Relaxed structures: Pm-3m BaMoO3(100) on Fm-3m NbC(100)

5 cells of BaMoO3(100) on 8 of NbC(100), with [02-1] along [001]; the film is strained by −0.7% and −0.7% in the plane and +0.7% along its normal. The learned potential PET-MAD placed the film on the substrate, for up to three pairs of terminations. DFT then relaxed up to 6 Å on each side of the interface, with the rest of the substrate held and the rest of the film rigid, and the same atoms of each slab alone.

The interface (15 Ba, 48 C, 15 Mo, 48 Nb and 45 O atoms), relaxed in r2SCAN+rVV10:
171
Lattice="6.3287 6.3287 0 -6.3287 6.3287 0 0 0 38.4" pbc="T T F"
C -3.161 3.164 7.335
C 0.004 3.164 7.335
C -6.325 6.329 7.335
C -3.161 6.329 7.335
C 0.004 6.329 7.335
C 3.168 6.329 7.335
C -3.161 9.493 7.335
C 0.004 9.493 7.335
Nb -1.579 1.585 7.551
Nb -4.743 4.749 7.551
Nb -1.578 4.749 7.551
Nb 1.586 4.749 7.551
Nb -4.743 7.913 7.551
Nb -1.579 7.913 7.551
Nb 1.586 7.913 7.551
Nb -1.579 11.078 7.551
C -1.58 1.581 9.616
C -4.745 4.746 9.616
C -1.58 4.746 9.616
C 1.584 4.746 9.616
C -4.745 7.91 9.616
C -1.58 7.91 9.616
C 1.584 7.91 9.616
C -1.58 11.075 9.616
Nb -3.162 3.164 9.672
Nb 0.002 3.164 9.672
Nb -6.327 6.329 9.672
Nb -3.162 6.329 9.672
Nb 0.002 6.329 9.672
Nb 3.166 6.329 9.672
Nb -3.162 9.493 9.672
Nb 0.002 9.493 9.672
C 0 0 11.869
Nb -1.582 1.582 11.869
Nb 1.582 1.582 11.869
C -3.164 3.164 11.869
C 0 3.164 11.869
C 3.164 3.164 11.869
Nb -4.746 4.747 11.869
Nb -1.582 4.747 11.869
Nb 1.582 4.747 11.869
Nb 4.747 4.747 11.869
C -3.164 6.329 11.869
C 0 6.329 11.869
C 3.164 6.329 11.869
Nb -1.582 7.911 11.869
Nb 1.582 7.911 11.869
C 0 9.493 11.869
C -1.582 1.581 14.088
C 1.577 1.591 14.148
C -4.744 4.75 14.085
C -1.574 4.739 14.098
Nb -6.322 6.329 14.129
Nb 0.005 6.331 14.132
Nb 3.158 6.324 14.139
C -1.585 7.905 14.137
C 1.577 7.912 14.082
Nb 3.162 9.486 14.148
C -1.577 11.072 14.139
Nb 0.009 3.163 14.185
C 1.587 4.744 14.15
Nb -3.161 6.331 14.17
Nb -0.001 9.496 14.175
Nb -3.159 9.495 14.272
C -3.161 3.167 16.282
Nb -1.562 4.827 16.327
Nb 1.586 7.793 16.277
Nb 4.783 7.858 16.317
Nb 1.525 11.114 16.291
C 0.001 0.008 16.38
C -0.002 3.164 16.41
Nb 4.727 4.81 16.409
C -3.167 6.333 16.393
C 0.008 6.314 16.389
C 3.175 6.328 16.409
Nb -4.738 7.885 16.446
Nb -1.572 7.878 16.398
C 0 9.483 16.355
Nb 1.606 4.775 16.459
C -3.152 9.498 16.462
Nb 3.105 9.51 18.321
Nb 0.081 9.446 18.439
C -1.572 1.592 18.515
C -4.731 4.748 18.537
Nb -3.147 6.234 18.5
C 1.557 7.935 18.523
Nb -3.124 9.519 18.502
Nb -0.155 3.112 18.556
C -1.603 4.699 18.568
Nb -6.29 6.293 18.647
Nb 0.042 6.314 18.692
Nb 3.161 6.528 18.703
C 1.576 1.626 18.758
C 1.664 4.767 18.771
C -1.601 7.852 18.767
C -1.487 11.025 18.755
O 2.994 7.271 20.736
Mo 0.987 1.793 20.792
Mo 2.072 5.414 20.803
O -6.17 6.295 20.83
Mo -1.625 7.06 20.826
Mo -0.551 10.752 20.816
O 0.256 6.269 20.853
O -0.941 2.648 20.957
Mo -2.733 3.339 21.053
O -2.285 5.135 21.131
O -0.957 8.877 21.139
O 1.688 10.04 21.083
O 1.512 3.587 21.232
O 3.908 4.834 21.181
O -3.494 7.528 21.157
Ba 4.644 6.866 22.841
Ba 0.955 8.163 22.819
Ba -4.206 5.653 22.943
O -2.887 2.98 23.042
Ba -0.322 4.391 22.993
Ba -2.903 9.386 23.023
O 0.836 1.743 23.086
O 2.104 5.666 23.072
O -1.568 6.913 23.083
O -0.344 10.732 23.056
Mo 0.879 1.802 25.04
Mo -2.896 3.072 25.046
O 1.524 3.717 25.049
O -2.267 4.982 25.034
O 4.059 4.993 25.045
Mo 2.16 5.632 25.043
Mo -1.616 6.893 25.037
O 1.537 10.04 25.038
Mo -0.361 10.685 25.026
O -1.006 2.451 25.061
O -6.071 6.242 25.077
O 0.272 6.257 25.081
O -3.532 7.508 25.061
O 2.801 7.511 25.069
O -0.984 8.791 25.057
O 0.901 1.821 27.039
O -2.896 3.086 27.039
Ba -0.369 4.349 27.04
Ba -4.166 5.615 27.04
O 2.167 5.618 27.039
O -1.63 6.884 27.039
Ba 4.694 6.88 27.04
Ba 0.897 8.146 27.04
Ba -2.9 9.412 27.04
O -0.365 10.681 27.039
Mo 0.899 1.818 29.083
O -0.998 2.45 29.101
Mo -2.898 3.084 29.083
O 1.534 3.716 29.103
O -2.263 4.981 29.103
O 4.064 4.982 29.101
Mo 2.165 5.615 29.083
O -6.06 6.247 29.103
O 0.267 6.248 29.101
Mo -1.632 6.881 29.083
O -3.53 7.513 29.101
O 2.8 7.513 29.103
O -0.997 8.778 29.103
O 1.533 10.045 29.101
Mo -0.366 10.678 29.083
Ba -0.365 4.351 31.036
Ba -4.163 5.616 31.036
Ba 4.698 6.882 31.036
Ba 0.9 8.148 31.036
Ba -2.897 9.414 31.036
O 0.902 1.816 31.105
O -2.895 3.081 31.105
O 2.168 5.613 31.105
O -1.63 6.879 31.105
O -0.364 10.676 31.105

The strained slab of Pm-3m BaMoO3(100) alone (15 Ba, 15 Mo and 45 O atoms), relaxed in r2SCAN+rVV10:
75
Lattice="6.3287 6.3287 0 -6.3287 6.3287 0 0 0 24" pbc="T T F"
Mo 0.939 1.846 7.039
O -0.958 2.48 6.96
Mo -2.858 3.112 7.039
O 1.572 3.747 6.961
O -2.225 5.013 6.961
O 4.104 5.012 6.96
Mo 2.205 5.643 7.04
O -6.023 6.279 6.961
O 0.307 6.277 6.96
Mo -1.592 6.909 7.04
O -3.49 7.543 6.96
O 2.838 7.544 6.961
O -0.96 8.81 6.961
O 1.573 10.075 6.96
Mo -0.327 10.706 7.039
Ba -0.327 4.379 8.91
Ba -4.124 5.645 8.91
Ba 4.736 6.911 8.91
Ba 0.939 8.176 8.91
Ba -2.858 9.442 8.91
O 0.94 1.848 8.997
O -2.857 3.114 8.997
O 2.205 5.645 8.997
O -1.592 6.911 8.997
O -0.326 10.708 8.997
Mo 0.939 1.848 11.017
O -0.959 2.48 11.003
Mo -2.858 3.113 11.017
O 1.572 3.746 11.003
O -2.225 5.012 11.003
O 4.104 5.012 11.003
Mo 2.205 5.645 11.017
O -6.022 6.278 11.003
O 0.306 6.277 11.003
Mo -1.592 6.91 11.017
O -3.491 7.543 11.003
O 2.838 7.543 11.003
O -0.959 8.809 11.003
O 1.572 10.075 11.003
Mo -0.326 10.708 11.017
O 0.941 1.849 12.998
O -2.857 3.115 12.998
Ba -0.329 4.377 13
Ba -4.126 5.643 13
O 2.206 5.646 12.998
O -1.591 6.912 12.998
Ba 4.734 6.909 13
Ba 0.937 8.174 13
Ba -2.861 9.44 13
O -0.325 10.709 12.998
Mo 0.939 1.846 15.042
Mo -2.858 3.112 15.042
Mo 2.205 5.644 15.042
Mo -1.592 6.909 15.042
Mo -0.327 10.707 15.042
O -0.959 2.478 15.061
O 1.574 3.744 15.062
O -2.223 5.009 15.062
O 4.104 5.01 15.061
O -6.02 6.275 15.062
O 0.307 6.276 15.061
O -3.49 7.541 15.061
O 2.84 7.541 15.062
O -0.957 8.807 15.062
O 1.573 10.073 15.061
Ba -0.326 4.379 16.996
Ba -4.123 5.644 16.996
Ba 4.737 6.91 16.996
Ba 0.94 8.176 16.996
Ba -2.857 9.442 16.996
O 0.941 1.844 17.065
O -2.856 3.11 17.065
O 2.207 5.641 17.065
O -1.59 6.907 17.065
O -0.324 10.704 17.065

The interface (15 Ba, 48 C, 15 Mo, 48 Nb and 45 O atoms), relaxed in r2SCAN+rVV10:
171
Lattice="6.3287 6.3287 0 -6.3287 6.3287 0 0 0 38.4" pbc="T T F"
C -3.161 3.164 6.912
C 0.004 3.164 6.912
C -6.325 6.329 6.912
C -3.161 6.329 6.912
C 0.004 6.329 6.912
C 3.168 6.329 6.912
C -3.161 9.493 6.912
C 0.004 9.493 6.912
Nb -1.579 1.585 7.129
Nb -4.743 4.749 7.129
Nb -1.578 4.749 7.129
Nb 1.586 4.749 7.129
Nb -4.743 7.913 7.129
Nb -1.579 7.913 7.129
Nb 1.586 7.913 7.129
Nb -1.579 11.078 7.129
C -1.58 1.581 9.193
Nb -3.162 3.164 9.249
Nb 0.002 3.164 9.249
C -4.745 4.746 9.193
C -1.58 4.746 9.193
C 1.584 4.746 9.193
Nb -6.327 6.329 9.249
Nb -3.162 6.329 9.249
Nb 0.002 6.329 9.249
Nb 3.166 6.329 9.249
C -4.745 7.91 9.193
C -1.58 7.91 9.193
C 1.584 7.91 9.193
Nb -3.162 9.493 9.249
Nb 0.002 9.493 9.249
C -1.58 11.075 9.193
C 0 0 11.446
Nb -1.582 1.582 11.446
Nb 1.582 1.582 11.446
C -3.164 3.164 11.446
C 0 3.164 11.446
C 3.164 3.164 11.446
Nb -4.746 4.747 11.446
Nb -1.582 4.747 11.446
Nb 1.582 4.747 11.446
Nb 4.747 4.747 11.446
C -3.164 6.329 11.446
C 0 6.329 11.446
C 3.164 6.329 11.446
Nb -1.582 7.911 11.446
Nb 1.582 7.911 11.446
C 0 9.493 11.446
Nb 0 -0.001 13.726
C 1.586 1.59 13.683
Nb -3.165 3.164 13.744
Nb -0.003 3.169 13.744
Nb 3.164 3.164 13.744
C -4.739 4.743 13.682
C -1.587 4.743 13.699
C 1.586 4.742 13.699
Nb -3.159 6.332 13.744
Nb 3.161 6.326 13.743
C -1.585 7.916 13.699
C 1.587 7.914 13.699
C 4.739 7.915 13.682
Nb 0.003 9.489 13.743
C -1.586 11.067 13.682
Nb -0.001 6.328 13.753
C 0 0 15.93
Nb 1.523 1.532 15.89
Nb -4.796 4.806 15.89
Nb -1.528 4.815 15.925
Nb 1.513 4.799 15.924
Nb 1.528 7.842 15.923
Nb -1.513 7.857 15.924
Nb 4.797 7.854 15.889
Nb -1.523 11.125 15.889
C -3.165 3.165 15.951
C -0.011 3.166 15.955
C 3.165 3.164 15.951
C -3.163 6.34 15.955
C 0 6.328 15.99
C 3.163 6.318 15.953
C 0.011 9.492 15.953
Nb -0.001 0 17.999
Nb -0.029 3.142 18.021
Nb 3.186 6.301 18.017
Nb -3.186 6.357 18.021
Nb -3.163 9.493 17.989
Nb 0.028 9.515 18.018
Nb 3.163 9.493 17.989
Nb 0.002 6.328 18.113
C 1.57 1.594 18.225
C -4.736 4.759 18.222
C 4.734 7.899 18.221
C -1.57 11.064 18.219
C -1.598 4.742 18.274
C 1.587 4.731 18.273
C -1.585 7.926 18.273
C 1.598 7.915 18.273
Ba 1.329 3.814 21.343
Ba -2.457 5.017 21.343
Ba 2.534 7.605 21.343
Ba -1.258 8.806 21.343
Ba -6.288 6.309 21.38
O -1.218 2.521 21.517
O 3.827 5.053 21.518
O 0.036 6.312 21.468
O -3.753 7.566 21.517
O 1.295 10.101 21.518
Mo -1.224 2.516 23.447
Mo 3.831 5.048 23.447
Mo 0.037 6.311 23.447
Mo -3.757 7.572 23.447
Mo 1.3 10.104 23.447
O 0.672 1.876 23.464
O -3.127 3.145 23.459
O -0.591 4.413 23.459
O -4.396 5.676 23.465
O 1.934 5.681 23.458
O -1.859 6.94 23.459
O 4.472 6.944 23.464
O 0.667 8.207 23.459
O -3.127 9.475 23.459
O -0.597 10.744 23.464
O -1.228 2.513 25.505
Ba 1.304 3.778 25.478
Ba -2.494 5.044 25.478
O 3.834 5.044 25.505
Ba -6.291 6.31 25.481
O 0.038 6.31 25.502
O -3.759 7.576 25.505
Ba 2.57 7.576 25.478
Ba -1.229 8.842 25.478
O 1.304 10.107 25.505
O 0.671 1.88 27.5
Mo -1.228 2.513 27.484
O -3.126 3.146 27.5
O -0.594 4.411 27.502
Mo 3.835 5.045 27.484
O -4.391 5.676 27.502
O 1.937 5.677 27.5
Mo 0.038 6.311 27.484
O -1.861 6.943 27.5
O 4.469 6.942 27.502
Mo -3.759 7.576 27.484
O 0.671 8.208 27.502
O -3.126 9.474 27.502
Mo 1.303 10.108 27.484
O -0.595 10.74 27.5
O -1.227 2.51 29.527
O 3.836 5.041 29.527
O 0.039 6.307 29.527
O -3.759 7.573 29.527
O 1.304 10.104 29.527
Ba 1.301 3.779 29.584
Ba -2.496 5.045 29.584
Ba -6.293 6.311 29.584
Ba 2.567 7.577 29.584
Ba -1.23 8.842 29.584
Mo -1.227 2.518 31.467
Mo 3.836 5.049 31.467
Mo 0.039 6.315 31.467
Mo -3.758 7.581 31.467
Mo 1.305 10.112 31.467
O 0.67 1.881 31.553
O -3.127 3.147 31.553
O -0.596 4.408 31.554
O -4.393 5.674 31.554
O 1.935 5.678 31.553
O -1.862 6.944 31.553
O 4.467 6.94 31.554
O 0.67 8.205 31.554
O -3.127 9.471 31.554
O -0.596 10.741 31.553

The strained slab of Pm-3m BaMoO3(100) alone (15 Ba, 15 Mo and 45 O atoms), relaxed in r2SCAN+rVV10:
75
Lattice="6.3287 6.3287 0 -6.3287 6.3287 0 0 0 24" pbc="T T F"
O -1.221 2.506 6.951
Ba 1.307 3.772 7.004
Ba -2.489 5.038 7.004
O 3.841 5.037 6.951
Ba -6.287 6.303 7.004
O 0.044 6.302 6.951
O -3.753 7.568 6.951
Ba 2.573 7.569 7.004
Ba -1.224 8.835 7.004
O 1.31 10.1 6.951
O 0.676 1.873 8.96
Mo -1.222 2.506 8.964
O -3.121 3.139 8.96
O -0.59 4.405 8.96
Mo 3.84 5.038 8.964
O -4.387 5.67 8.96
O 1.942 5.67 8.96
Mo 0.043 6.304 8.964
O -1.855 6.936 8.96
O 4.473 6.936 8.96
Mo -3.754 7.569 8.964
O 0.676 8.202 8.96
O -3.121 9.468 8.96
Mo 1.309 10.101 8.964
O -0.59 10.733 8.96
O -1.223 2.507 11.018
Ba 1.309 3.773 11.009
Ba -2.489 5.038 11.009
O 3.84 5.038 11.018
Ba -6.286 6.304 11.01
O 0.043 6.304 11.018
O -3.755 7.57 11.018
Ba 2.574 7.57 11.01
Ba -1.223 8.836 11.009
O 1.309 10.101 11.018
O 0.676 1.874 13.011
Mo -1.223 2.508 12.995
O -3.121 3.14 13.011
O -0.589 4.405 13.013
Mo 3.84 5.039 12.995
O -4.386 5.671 13.013
O 1.942 5.671 13.011
Mo 0.043 6.305 12.995
O -1.855 6.937 13.011
O 4.474 6.937 13.013
Mo -3.754 7.571 12.995
O 0.677 8.202 13.013
O -3.12 9.468 13.013
Mo 1.309 10.102 12.995
O -0.59 10.734 13.011
O -1.222 2.504 15.038
O 3.841 5.036 15.038
O 0.044 6.301 15.038
O -3.753 7.567 15.038
O 1.309 10.099 15.038
Ba 1.306 3.774 15.095
Ba -2.491 5.04 15.095
Ba -6.288 6.305 15.095
Ba 2.572 7.571 15.095
Ba -1.225 8.837 15.095
Mo -1.221 2.512 16.977
Mo 3.841 5.044 16.977
Mo 0.044 6.309 16.977
Mo -3.753 7.575 16.977
Mo 1.31 10.107 16.977
O 0.675 1.875 17.064
O -3.122 3.141 17.064
O -0.59 4.402 17.064
O -4.388 5.668 17.064
O 1.941 5.673 17.064
O -1.856 6.938 17.064
O 4.473 6.934 17.064
O 0.675 8.2 17.064
O -3.122 9.465 17.064
O -0.591 10.736 17.064
